Relaxed structures from a DFT study of the reaction Si-CH3 + NH3 → Si-NH2 + CH4 of one molecule with one Si-CH3 bond in porous organosilicate glass (SiCOH) with two methyl groups to three Si (modelled as Si27C18O45H54)

They can include metastable forms, forms that only their symmetry keeps from distorting, and reference structures, such as a clean host or a free molecule. Many lattices were held, and may come from another functional. Learned potentials proposed many of the starting structures, and made any amorphous part.

A cell of the film with the gas or its products, at a minimum along the reaction's path (18 C, 57 H, 1 N, 45 O and 27 Si atoms), relaxed in r2SCAN+rVV10:
148
Lattice="13.2797 -0.2623 0.3669 -0.2554 13.3476 0.0317 0.3638 0.0324 12.6453" pbc="T T T"
Si 6.508 3.23 0.343
O 3.346 0.331 0.491
O 9.97 1.441 0.504
O 8.107 3.294 0.562
O 4.072 6.453 0.679
O 4.948 8.916 0.71
Si 3.616 7.998 0.773
O 6.567 10.948 0.976
Si 11.835 4.565 1.067
Si 11.978 12.237 1.051
Si 7.333 12.343 1.193
H 1.253 2.378 1.257
O 11.535 8.226 1.341
Si 9.371 2.669 1.356
O 6.513 0.132 1.567
O 10.498 3.79 1.557
H 12.419 1.225 1.706
O 5.815 2.65 1.689
H 2.782 3.157 1.665
H 0.478 5.838 1.832
O 11.86 10.807 1.794
Si 2.943 0.754 2.004
C 2.082 2.372 1.971
C 12.267 0.272 2.222
O 2.818 8.207 2.15
O 0.441 9.325 2.152
Si 12.137 9.328 2.356
O 8.427 12.162 2.366
Si 5.834 1.258 2.513
C 12.835 5.079 2.522
H 11.303 0.328 2.739
O 1.818 12.93 2.746
O 8.928 2.14 2.81
O 4.324 0.855 2.881
H 13.06 0.134 2.96
H 1.69 2.631 2.96
H 13.114 4.216 3.135
H 12.269 5.779 3.146
Si 1.759 9.037 3.057
O 2.45 10.457 3.455
O 11.394 9.144 3.78
O 6.664 1.403 3.893
Si 1.931 11.897 4.003
Si 8.454 11.997 3.991
Si 8.262 1.607 4.19
H 6.805 10.186 4.199
H 6.025 11.767 4.249
H 0.919 7.094 4.304
O 9.754 11.131 4.375
O 8.888 0.153 4.578
C 1.341 8.07 4.564
C 6.901 11.205 4.588
O 0.42 11.699 4.573
H 11.603 0.034 4.887
H 8.731 8.219 5.016
Si 10.56 9.854 4.978
H 4.084 12.555 5.004
H 2.233 7.901 5.176
H 0.605 8.61 5.169
H 8.095 3.769 5.31
C 3.042 12.52 5.328
H 3.016 0.185 5.601
C 8.53 2.796 5.556
H 9.599 2.937 5.743
H 6.865 11.162 5.682
C 9.433 8.626 5.75
C 12.035 -0.045 5.885
H 12.734 0.789 6.021
O 11.591 10.432 6.095
Si 12.631 11.685 6.139
H 10.005 7.79 6.165
H 2.968 11.871 6.205
H 8.068 2.437 6.48
H 11.227 0.071 6.611
H 8.857 9.075 6.565
O 0.128 11.89 7.205
H 1.684 1.389 7.545
H 11.578 2.789 7.921
H 4.355 10.019 7.86
H 10.085 1.845 7.984
H 2.742 3.968 8.139
H 2.812 0.196 8.217
H 6.123 0.97 8.236
H 2.854 10.903 8.269
C 1.849 0.691 8.374
H 4.434 11.726 8.367
C 3.912 10.778 8.509
Si 0.216 12.826 8.532
C 10.829 2.364 8.595
H 4.283 4.721 8.554
H 6.941 2.468 8.712
H 0.169 4.65 8.699
C 3.266 4.536 8.915
O 12.325 -0.016 9.023
C 6.671 1.461 9.046
H 2.769 5.506 9.029
H 10.32 3.187 9.108
H 1.105 8.194 9.122
H 7.599 0.907 9.227
H 2.69 8.644 9.243
H 1.924 1.267 9.3
H 4.007 10.487 9.556
N 1.916 8.208 9.732
Si 11.573 1.19 9.801
O 0.42 11.838 9.805
H 6.043 5.901 9.925
H 0.468 5.778 10.034
C 13.173 4.633 10.097
H 12.112 4.903 10.113
H 4.763 7.091 10.231
O 4.252 2.295 10.345
H 11.371 7.625 10.293
H 5.873 9.529 10.313
Si 3.291 3.594 10.502
H 6.735 11.063 10.538
Si 5.672 1.543 10.587
O 10.363 0.552 10.69
C 5.594 6.546 10.689
O 12.655 1.907 10.785
O 1.796 3.091 10.896
H 6.356 7.267 10.997
C 6.523 10.087 10.99
O 5.326 0.03 11.084
H 11.521 9.216 11.062
H 7.473 9.548 11.073
O 2.647 12.32 11.082
Si 13.496 3.223 11.244
C 11.22 8.176 11.227
Si 1.156 11.712 11.235
Si 1.662 8.624 11.366
H 10.148 8.171 11.45
O 1.185 10.153 11.639
O 6.534 2.318 11.725
O 3.87 4.499 11.723
O 0.49 7.662 11.933
Si 3.914 12.689 12.014
Si 5.036 5.553 12.138
O 3.06 8.393 12.135
Si 10.19 0.144 12.242
O 0.395 12.534 12.393
O 8.463 12.836 12.485
Si 12.166 7.43 12.616
O 4.498 11.32 12.634
O 6.316 4.748 12.733
Si 5.791 10.332 12.662
O 11.063 12.422 12.695
O 13.057 3.596 12.761
O 11.716 5.887 12.842

A cell of the film after the reaction, with the volatile product taken out (17 C, 53 H, 1 N, 45 O and 27 Si atoms), relaxed in r2SCAN+rVV10:
143
Lattice="13.2797 -0.2623 0.3669 -0.2554 13.3476 0.0317 0.3638 0.0324 12.6453" pbc="T T T"
O 4.08 11.355 0.173
Si 6.527 3.234 0.348
O 3.247 0.39 0.55
O 10.018 1.497 0.471
O 8.123 3.317 0.578
O 4.073 6.462 0.686
O 4.931 8.938 0.721
Si 3.61 8.004 0.791
O 6.613 10.93 0.823
Si 11.851 4.604 1.05
Si 7.342 12.324 1.147
Si 11.983 12.277 1.07
Si 9.403 2.698 1.349
O 11.559 8.281 1.256
H 1.255 2.456 1.409
O 6.496 0.063 1.587
O 10.515 3.835 1.558
H 12.429 1.26 1.732
O 5.832 2.602 1.667
H 2.804 3.204 1.802
H 0.496 5.894 1.798
O 11.892 10.844 1.811
Si 2.927 0.792 2.089
C 2.095 2.426 2.109
O 0.453 9.318 2.122
C 12.267 0.308 2.247
O 2.823 8.195 2.177
Si 12.154 9.342 2.316
O 8.43 12.094 2.319
Si 5.85 1.224 2.513
C 12.856 5.136 2.495
H 11.301 0.37 2.758
O 8.972 2.13 2.794
O 1.809 12.974 2.847
O 4.342 0.847 2.913
H 13.054 0.164 2.989
H 1.726 2.677 3.109
H 13.139 4.281 3.116
H 12.289 5.841 3.113
Si 1.753 9.043 3.055
O 2.445 10.466 3.439
O 11.401 9.113 3.729
O 6.702 1.393 3.877
Si 8.461 11.951 3.946
Si 1.935 11.883 4.051
Si 8.303 1.577 4.164
H 6.804 10.154 4.167
H 6.03 11.738 4.198
H 0.895 7.115 4.312
O 9.754 11.081 4.346
O 8.915 0.109 4.518
C 6.902 11.175 4.548
C 1.306 8.097 4.568
O 0.429 11.664 4.618
H 11.581 -0.03 4.907
H 8.747 8.15 4.942
Si 10.562 9.801 4.937
H 4.107 12.466 5.048
H 0.553 8.642 5.147
H 2.184 7.941 5.203
H 8.167 3.721 5.324
C 3.07 12.436 5.39
C 8.589 2.737 5.552
H 6.86 11.141 5.641
H 3.068 0.094 5.705
H 9.659 2.86 5.739
C 9.438 8.556 5.687
C 12.003 -0.11 5.909
H 12.691 0.73 6.06
H 10.013 7.722 6.101
O 11.585 10.365 6.072
Si 12.612 11.627 6.161
H 3.001 11.755 6.244
H 8.122 2.368 6.47
H 8.849 8.994 6.5
H 11.185 -0.008 6.626
O 0.085 11.826 7.239
H 1.758 1.299 7.499
H 11.597 2.788 7.899
H 10.109 1.837 7.979
H 2.812 3.944 8.138
H 2.847 0.101 8.225
C 1.893 0.621 8.349
H 6.095 0.825 8.3
Si 0.23 12.793 8.539
C 10.855 2.364 8.581
H 4.332 4.721 8.582
H 6.929 2.34 8.69
H 0.206 4.652 8.689
C 3.31 4.525 8.921
O 12.363 -0.006 9.025
H 2.797 5.487 9.014
H 1.252 8.53 9.05
C 6.655 1.353 9.078
H 10.345 3.188 9.091
H 7.581 0.803 9.279
H 1.966 1.224 9.26
H 2.862 8.794 9.33
N 2.006 8.413 9.719
Si 11.604 1.2 9.793
O 0.436 11.834 9.835
H 0.486 5.795 10.015
H 6.084 5.891 9.958
C 13.2 4.643 10.082
H 12.138 4.909 10.085
H 4.787 7.069 10.233
H 11.34 7.601 10.235
H 5.342 9.717 10.302
O 4.264 2.282 10.364
H 6.382 11.148 10.448
Si 3.313 3.59 10.513
Si 5.68 1.528 10.625
O 10.395 0.557 10.679
C 5.617 6.537 10.709
O 12.675 1.924 10.781
H 7.045 9.538 10.76
O 1.813 3.099 10.897
C 6.157 10.166 10.878
H 6.365 7.272 11.021
H 11.508 9.209 10.966
O 2.666 12.318 11.126
O 5.325 0.053 11.221
Si 13.515 3.24 11.24
C 11.203 8.174 11.158
Si 1.158 11.741 11.274
H 10.135 8.181 11.398
Si 1.673 8.69 11.367
O 6.572 2.36 11.698
O 3.887 4.496 11.736
O 1.165 10.192 11.726
O 0.49 7.687 11.828
Si 3.878 12.728 12.118
Si 10.212 0.184 12.237
Si 5.047 5.553 12.159
O 3.046 8.404 12.162
O 0.395 12.599 12.404
Si 12.172 7.457 12.545
O 8.472 12.914 12.479
Si 5.704 10.368 12.653
O 11.062 12.45 12.72
O 13.071 3.622 12.753
O 6.318 4.753 12.78
O 11.732 5.916 12.81

A cell of the film after the reaction, with the volatile product taken out (17 C, 53 H, 1 N, 45 O and 27 Si atoms), relaxed in r2SCAN+rVV10:
143
Lattice="13.2797 -0.2623 0.3669 -0.2554 13.3476 0.0317 0.3638 0.0324 12.6453" pbc="T T T"
O 4.029 11.382 0.22
Si 6.551 3.219 0.341
O 10.048 1.517 0.475
O 3.232 0.436 0.6
O 8.143 3.326 0.58
O 4.096 6.455 0.692
O 4.895 8.951 0.682
O 6.596 10.925 0.699
Si 3.597 7.988 0.768
Si 11.878 4.617 1.032
Si 7.316 12.295 1.124
Si 11.958 12.277 1.092
O 11.545 8.281 1.224
Si 9.429 2.718 1.351
H 1.236 2.477 1.502
O 6.46 -0.004 1.626
O 5.853 2.552 1.639
O 10.539 3.857 1.552
H 12.405 1.251 1.778
H 0.52 5.927 1.765
O 11.89 10.835 1.818
H 2.781 3.231 1.9
Si 2.922 0.815 2.147
O 0.436 9.291 2.116
C 2.08 2.443 2.197
O 2.81 8.19 2.152
C 12.245 0.294 2.284
Si 12.141 9.324 2.302
O 8.394 12.001 2.292
Si 5.854 1.199 2.522
C 12.882 5.169 2.47
H 11.282 0.352 2.802
O 8.998 2.152 2.796
O 1.809 12.984 2.889
H 13.036 0.142 3.021
O 4.344 0.868 2.958
Si 1.743 9.029 3.041
H 13.169 4.325 3.104
H 12.313 5.881 3.078
H 1.713 2.675 3.202
O 2.424 10.457 3.424
O 11.385 9.079 3.711
O 6.728 1.391 3.869
Si 8.45 11.913 3.921
Si 8.331 1.559 4.149
Si 1.932 11.866 4.068
H 6.77 10.148 4.242
H 6.023 11.745 4.198
H 0.901 7.1 4.307
O 9.735 11.037 4.335
O 8.942 0.081 4.452
C 1.318 8.08 4.558
C 6.887 11.186 4.572
O 0.428 11.651 4.643
H 11.556 -0.066 4.941
H 8.748 8.099 4.933
Si 10.551 9.762 4.925
H 4.122 12.344 5.068
H 2.207 7.922 5.178
H 0.576 8.624 5.152
H 8.205 3.667 5.374
C 3.085 12.383 5.406
C 8.628 2.677 5.568
H 3.142 0.062 5.697
H 9.7 2.795 5.749
C 9.435 8.512 5.678
H 6.852 11.207 5.665
C 11.978 -0.152 5.942
H 12.657 0.693 6.104
H 10.016 7.683 6.094
O 11.576 10.326 6.059
Si 12.598 11.588 6.177
H 2.975 11.725 6.275
H 8.169 2.28 6.478
H 8.842 8.946 6.489
H 11.158 -0.066 6.66
O 0.059 11.77 7.264
H 1.754 1.227 7.447
H 11.628 2.773 7.91
H 10.141 1.819 7.983
H 2.896 3.889 8.097
H 2.843 0.062 8.227
C 1.887 0.584 8.324
H 6.083 0.685 8.35
Si 0.225 12.758 8.547
H 6.927 2.217 8.637
C 10.882 2.349 8.589
H 4.341 4.779 8.583
H 0.225 4.643 8.684
C 3.327 4.508 8.891
O 12.365 -0.035 9.045
H 2.736 5.427 8.956
C 6.657 1.256 9.086
H 10.368 3.173 9.094
H 1.395 9.249 9.058
H 1.95 1.221 9.211
H 2.51 8.018 9.244
H 7.584 0.715 9.305
N 2.023 8.778 9.699
Si 11.622 1.186 9.807
O 0.448 11.813 9.851
H 0.455 5.793 10.018
H 6.135 5.911 9.969
C 13.203 4.625 10.075
H 12.135 4.865 10.066
H 11.376 7.609 10.195
H 4.928 7.172 10.29
H 5.059 9.819 10.28
O 4.299 2.291 10.352
H 6.202 11.173 10.369
Si 3.34 3.591 10.496
Si 5.702 1.516 10.633
H 6.781 9.517 10.6
O 10.409 0.559 10.696
C 5.708 6.554 10.746
O 12.707 1.906 10.785
C 5.948 10.197 10.797
O 1.841 3.103 10.884
Si 0.258 3.491 10.871
H 11.495 9.212 10.943
H 6.503 7.221 11.093
C 11.211 8.168 11.122
O 2.644 12.395 11.162
O 5.324 0.076 11.29
H 10.14 8.149 11.348
Si 1.154 11.778 11.304
Si 1.675 8.755 11.361
O 6.618 2.372 11.666
O 3.911 4.525 11.696
O 0.505 7.722 11.814
O 1.18 10.238 11.789
O 3.027 8.322 12.126
Si 5.079 5.556 12.163
Si 3.855 12.769 12.169
Si 10.207 0.2 12.256
O 0.357 12.635 12.409
Si 12.184 7.464 12.512
O 8.452 12.97 12.498
Si 5.633 10.385 12.601
O 13.097 3.618 12.751
O 6.323 4.732 12.8
O 11.764 5.915 12.771
O 11.026 12.443 12.755

A cell of the film after the gas was taken out (18 C, 54 H, 45 O and 27 Si atoms), relaxed in r2SCAN+rVV10:
144
Lattice="13.2797 -0.2623 0.3669 -0.2554 13.3476 0.0317 0.3638 0.0324 12.6453" pbc="T T T"
O 4.18 11.435 0.212
Si 6.688 3.315 0.368
O 10.158 1.586 0.495
O 3.4 0.498 0.6
O 8.28 3.424 0.612
O 4.22 6.533 0.689
O 5.052 9.022 0.742
Si 3.742 8.071 0.796
O 6.732 11.015 0.797
Si 12.028 4.686 1.046
Si 12.112 12.36 1.093
O 11.698 8.361 1.224
Si 7.465 12.398 1.152
Si 9.564 2.798 1.372
H 1.382 2.537 1.486
O 6.619 0.128 1.616
O 10.687 3.926 1.559
O 5.986 2.674 1.678
H 12.554 1.334 1.783
H 0.664 5.997 1.789
O 12.038 10.915 1.813
H 2.924 3.298 1.885
Si 3.074 0.883 2.143
O 0.578 9.373 2.129
C 2.225 2.508 2.182
O 2.945 8.25 2.177
C 12.394 0.376 2.287
Si 12.284 9.406 2.305
O 8.551 12.145 2.321
Si 5.998 1.305 2.537
C 13.027 5.235 2.488
H 11.429 0.431 2.802
O 9.143 2.24 2.823
H 0.036 4.65 2.75
O 1.965 13.05 2.886
H 13.183 0.224 3.026
O 4.492 0.949 2.963
H 12.454 5.941 3.099
Si 1.88 9.102 3.059
H 1.856 2.741 3.187
O 2.573 10.527 3.434
O 11.517 9.168 3.709
O 6.868 1.479 3.888
Si 8.6 12.022 3.948
Si 2.085 11.939 4.072
Si 8.469 1.657 4.178
H 6.926 10.245 4.22
H 6.173 11.84 4.227
H 1.03 7.18 4.329
O 9.889 11.143 4.343
O 9.08 0.183 4.503
C 1.438 8.164 4.578
C 7.041 11.273 4.579
O 0.58 11.732 4.648
H 11.709 0.022 4.934
H 8.877 8.208 4.937
Si 10.694 9.858 4.927
H 4.271 12.481 5.054
H 2.316 8.017 5.215
H 0.684 8.711 5.154
H 8.32 3.775 5.382
C 3.238 12.46 5.407
C 8.75 2.79 5.588
H 3.253 0.116 5.738
C 9.567 8.617 5.681
H 7.01 11.261 5.673
H 9.82 2.918 5.776
C 12.133 -0.062 5.934
H 12.817 0.781 6.089
H 10.142 7.785 6.099
O 11.725 10.414 6.059
Si 12.747 11.676 6.179
H 3.173 11.766 6.252
H 8.288 2.399 6.499
H 8.978 9.058 6.491
H 11.316 0.033 6.654
O 0.199 11.867 7.268
H 1.869 1.341 7.455
H 11.761 2.869 7.928
H 10.273 1.917 7.995
H 3.059 3.88 8.112
H 2.97 0.176 8.217
C 2.012 0.691 8.326
H 6.266 0.801 8.367
C 11.015 2.442 8.605
H 4.513 4.763 8.583
Si 0.359 12.855 8.551
H 7.091 2.338 8.69
H 0.401 4.722 8.703
C 3.492 4.517 8.89
H 2.919 5.448 8.92
H 1.233 8.979 8.988
O 12.493 0.052 9.05
C 6.828 1.365 9.118
H 10.501 3.263 9.114
H 2.078 1.321 9.218
H 2.451 7.717 9.247
H 2.922 9.423 9.249
H 7.76 0.83 9.333
C 2.137 8.72 9.55
Si 11.752 1.271 9.816
O 0.592 11.92 9.86
H 0.633 5.859 10.048
H 6.276 5.973 9.98
C 13.371 4.701 10.092
H 12.306 4.954 10.076
H 4.989 7.168 10.232
H 11.533 7.66 10.198
H 5.382 9.777 10.326
O 4.447 2.338 10.399
H 6.407 11.223 10.431
Si 3.484 3.638 10.514
O 10.537 0.647 10.705
Si 5.862 1.584 10.664
C 5.799 6.62 10.723
H 7.1 9.625 10.736
O 12.838 1.985 10.798
O 1.982 3.152 10.898
Si 0.405 3.559 10.885
H 11.662 9.27 10.928
C 6.208 10.242 10.874
H 6.546 7.346 11.055
C 11.37 8.23 11.118
O 2.804 12.47 11.156
O 5.497 0.127 11.294
H 10.299 8.22 11.341
Si 1.308 11.865 11.305
Si 1.827 8.823 11.363
O 6.764 2.434 11.714
O 4.038 4.588 11.71
O 0.657 7.792 11.817
O 1.351 10.322 11.775
Si 5.201 5.632 12.16
O 3.188 8.454 12.154
Si 4.018 12.831 12.167
Si 10.345 0.274 12.262
O 0.521 12.715 12.423
Si 12.335 7.535 12.518
O 8.599 13.013 12.497
Si 5.804 10.45 12.659
O 11.186 12.533 12.75
O 13.248 3.689 12.765
O 6.459 4.823 12.79
O 11.919 5.987 12.785

A cell of the film with the gas or its products, at a minimum along the reaction's path (18 C, 57 H, 1 N, 45 O and 27 Si atoms), relaxed in r2SCAN+rVV10:
148
Lattice="13.2797 -0.2623 0.3669 -0.2554 13.3476 0.0317 0.3638 0.0324 12.6453" pbc="T T T"
Si 6.632 3.185 0.287
O 10.139 1.49 0.393
O 3.386 0.359 0.509
O 8.225 3.288 0.528
O 4.198 6.43 0.575
O 5.052 8.901 0.611
Si 3.729 7.97 0.678
O 6.727 10.9 0.693
Si 11.981 4.582 0.942
Si 12.094 12.271 1.004
O 11.686 8.288 1.13
Si 7.447 12.286 1.061
H 1.378 2.401 1.343
Si 9.528 2.684 1.278
O 10.626 3.841 1.45
O 6.589 0.007 1.52
O 5.926 2.544 1.592
H 12.527 1.253 1.673
H 0.637 5.857 1.68
O 12.028 10.835 1.743
H 2.913 3.162 1.76
Si 3.048 0.751 2.048
O 0.571 9.28 2.039
C 2.206 2.38 2.057
O 2.94 8.16 2.061
C 12.377 0.298 2.186
Si 12.278 9.322 2.221
O 8.523 12.036 2.239
C 12.997 5.102 2.382
Si 5.963 1.173 2.45
H 0.001 4.506 2.632
H 11.415 0.351 2.708
O 9.123 2.123 2.731
O 1.927 12.93 2.796
H 13.172 0.158 2.921
O 4.46 0.809 2.88
H 1.817 2.632 3.048
H 12.437 5.807 3.006
Si 1.878 8.997 2.959
O 2.573 10.417 3.35
O 11.511 9.069 3.622
O 6.844 1.357 3.792
Si 8.584 11.913 3.866
Si 2.06 11.822 3.986
Si 8.444 1.545 4.087
H 1.037 7.055 4.206
H 6.924 10.126 4.16
H 6.157 11.714 4.161
O 9.879 11.041 4.254
O 9.06 0.075 4.419
C 1.447 8.036 4.467
C 7.033 11.157 4.511
O 0.559 11.588 4.558
H 11.707 -0.104 4.834
H 8.857 8.107 4.816
Si 10.677 9.75 4.838
H 4.234 12.391 4.986
H 2.33 7.879 5.093
H 0.698 8.572 5.059
H 8.283 3.672 5.274
C 3.197 12.364 5.327
C 8.713 2.689 5.49
H 3.199 0.022 5.646
C 9.542 8.506 5.571
H 7.009 11.153 5.605
H 9.781 2.82 5.685
C 12.135 -0.179 5.834
H 12.831 0.657 5.971
H 10.11 7.668 5.985
O 11.7 10.296 5.982
Si 12.732 11.553 6.092
H 3.124 11.679 6.178
H 8.247 2.305 6.402
H 8.947 8.941 6.38
H 11.323 -0.061 6.556
O 0.189 11.744 7.178
H 1.823 1.237 7.396
H 11.771 2.671 7.766
H 10.239 1.796 7.892
H 3.018 3.766 8.003
H 2.939 0.067 8.13
H 6.226 0.74 8.249
C 1.978 0.573 8.254
C 11.014 2.31 8.47
H 4.473 4.651 8.471
Si 0.331 12.728 8.467
H 7.053 2.269 8.605
H 0.366 4.587 8.566
C 3.451 4.406 8.779
H 2.876 5.336 8.805
H 1.176 8.893 8.896
O 12.458 -0.091 8.963
C 6.785 1.288 9.013
H 10.558 3.174 8.968
H 2.401 7.632 9.137
H 2.865 9.34 9.147
H 7.715 0.749 9.222
H 2.045 1.189 9.156
C 2.085 8.633 9.45
Si 11.725 1.154 9.702
O 0.563 11.789 9.773
C 13.313 4.576 9.946
H 12.238 4.788 9.908
H 0.549 5.752 9.894
H 6.279 5.83 9.883
H 9.286 5.737 10.059
H 5.048 7.081 10.136
H 11.501 7.528 10.121
H 5.391 9.691 10.201
O 4.396 2.23 10.307
H 6.443 11.115 10.32
Si 3.44 3.539 10.409
O 10.51 0.542 10.606
Si 5.815 1.48 10.56
N 9.702 4.948 10.551
C 5.83 6.495 10.629
H 7.103 9.503 10.622
O 12.82 1.86 10.683
O 1.939 3.07 10.808
Si 0.355 3.458 10.758
H 11.669 9.156 10.803
C 6.222 10.136 10.758
H 8.929 4.398 10.923
H 6.608 7.184 10.97
C 11.356 8.13 11.024
O 2.777 12.34 11.063
O 5.461 0.015 11.178
Si 1.277 11.747 11.218
H 10.286 8.152 11.256
Si 1.797 8.717 11.267
H 10.181 5.337 11.364
O 6.714 2.324 11.62
O 4.014 4.495 11.592
O 0.638 7.675 11.732
O 1.309 10.206 11.702
O 3.171 8.353 12.038
Si 5.183 5.522 12.056
Si 3.997 12.705 12.062
Si 10.326 0.174 12.164
O 0.5 12.614 12.33
Si 12.318 7.448 12.435
O 8.582 12.913 12.412
Si 5.808 10.336 12.542
O 13.176 3.597 12.632
O 6.421 4.7 12.711
O 11.866 5.909 12.714
O 4.541 11.343 12.738
O 11.166 12.435 12.663

A cell of the film with the gas or its products, at a minimum along the reaction's path (18 C, 57 H, 1 N, 45 O and 27 Si atoms), relaxed in r2SCAN+rVV10:
148
Lattice="13.2797 -0.2623 0.3669 -0.2554 13.3476 0.0317 0.3638 0.0324 12.6453" pbc="T T T"
O 5.914 4.729 0.211
O 4.021 11.363 0.226
Si 6.516 3.255 0.42
O 9.982 1.532 0.569
O 3.244 0.415 0.656
O 8.107 3.37 0.672
O 4.038 6.475 0.733
O 4.898 8.952 0.74
Si 3.575 8.019 0.818
O 6.571 10.957 0.812
Si 11.862 4.637 1.095
Si 11.941 12.315 1.131
O 11.524 8.315 1.244
Si 7.316 12.329 1.187
Si 9.394 2.754 1.436
H 1.249 2.487 1.507
O 10.52 3.88 1.613
O 6.487 0.055 1.696
O 5.819 2.595 1.723
H 2.812 3.232 1.839
H 0.479 5.988 1.828
O 11.845 10.867 1.844
H 12.386 1.283 1.851
O 0.408 9.335 2.142
Si 2.922 0.829 2.191
C 2.105 2.47 2.188
O 2.787 8.237 2.199
C 12.221 0.318 2.341
Si 12.111 9.357 2.326
O 8.413 12.036 2.339
C 12.859 5.199 2.534
Si 5.845 1.237 2.598
H 11.255 0.368 2.854
O 8.979 2.213 2.896
O 4.338 0.874 3.018
O 1.788 13.028 2.954
H 13.009 0.153 3.08
Si 1.706 9.068 3.08
H 1.766 2.756 3.187
H 13.179 4.354 3.152
H 12.275 5.883 3.158
O 2.376 10.495 3.481
O 11.355 9.102 3.733
O 6.708 1.436 3.952
Si 8.44 11.933 3.968
Si 1.898 11.905 4.131
Si 8.313 1.584 4.234
H 6.748 10.171 4.215
H 6.008 11.771 4.238
H 0.846 7.131 4.316
O 9.72 11.06 4.4
O 8.916 0.099 4.509
C 1.262 8.106 4.585
C 6.87 11.194 4.587
O 0.391 11.716 4.705
H 0.13 3.189 4.945
H 11.516 -0.033 5.021
H 8.711 8.128 4.956
Si 10.533 9.769 4.963
H 4.092 12.389 5.125
H 2.142 7.94 5.215
H 0.514 8.645 5.175
C 3.057 12.398 5.473
H 8.149 3.626 5.581
C 8.642 2.656 5.687
C 9.415 8.512 5.701
H 6.835 11.169 5.681
H 3.097 0.06 5.804
H 9.718 2.836 5.78
H 1.68 3.14 5.819
C 0.673 3.561 5.816
H 0.738 4.649 5.767
C 11.89 -0.161 6.038
H 9.995 7.665 6.081
O 11.567 10.314 6.097
Si 12.556 11.599 6.242
H 12.532 0.694 6.282
H 2.965 11.706 6.317
H 8.843 8.929 6.534
H 8.289 2.185 6.61
H 11.03 -0.153 6.715
H 0.139 3.267 6.723
O 0.01 11.784 7.33
H 1.689 1.255 7.507
H 10.885 1.886 7.723
H 2.823 3.834 8.163
H 2.793 0.088 8.267
C 1.835 0.606 8.377
H 6.126 0.72 8.424
N 11.084 2.277 8.635
H 4.298 4.704 8.6
Si 0.183 12.773 8.61
H 6.9 2.287 8.715
H 0.17 4.643 8.75
H 10.442 3.032 8.843
C 3.283 4.463 8.933
H 2.715 5.396 8.981
H 1.043 8.96 9.026
O 12.315 -0.033 9.122
C 6.668 1.316 9.165
H 1.905 1.238 9.268
H 2.278 7.708 9.257
H 2.727 9.42 9.284
H 7.617 0.815 9.392
C 1.952 8.703 9.578
Si 11.599 1.213 9.856
O 0.419 11.843 9.92
H 6.049 5.904 10.001
C 13.181 4.638 10.145
H 0.454 5.797 10.077
H 12.116 4.894 10.159
H 11.367 7.603 10.222
H 4.84 7.158 10.327
H 5.231 9.743 10.328
O 4.275 2.285 10.432
H 6.284 11.167 10.448
Si 3.303 3.579 10.555
O 10.355 0.651 10.75
Si 5.692 1.535 10.705
H 6.942 9.554 10.748
C 5.637 6.557 10.777
O 12.643 1.931 10.872
O 1.805 3.086 10.946
C 6.062 10.188 10.884
H 11.435 9.206 10.973
H 6.434 7.234 11.098
C 11.178 8.155 11.148
O 2.636 12.417 11.198
O 5.332 0.078 11.338
Si 13.508 3.24 11.304
H 10.107 8.104 11.365
Si 1.654 8.773 11.395
Si 1.143 11.806 11.361
O 3.867 4.527 11.75
O 6.592 2.391 11.755
O 0.48 7.741 11.837
O 1.19 10.266 11.84
Si 5.027 5.57 12.21
O 3.018 8.386 12.174
Si 3.856 12.768 12.205
Si 10.179 0.244 12.302
Si 12.159 7.477 12.546
O 0.361 12.662 12.477
O 8.439 12.966 12.536
Si 5.65 10.387 12.669
O 13.086 3.637 12.822
O 11.747 5.931 12.828
O 11.032 12.506 12.767
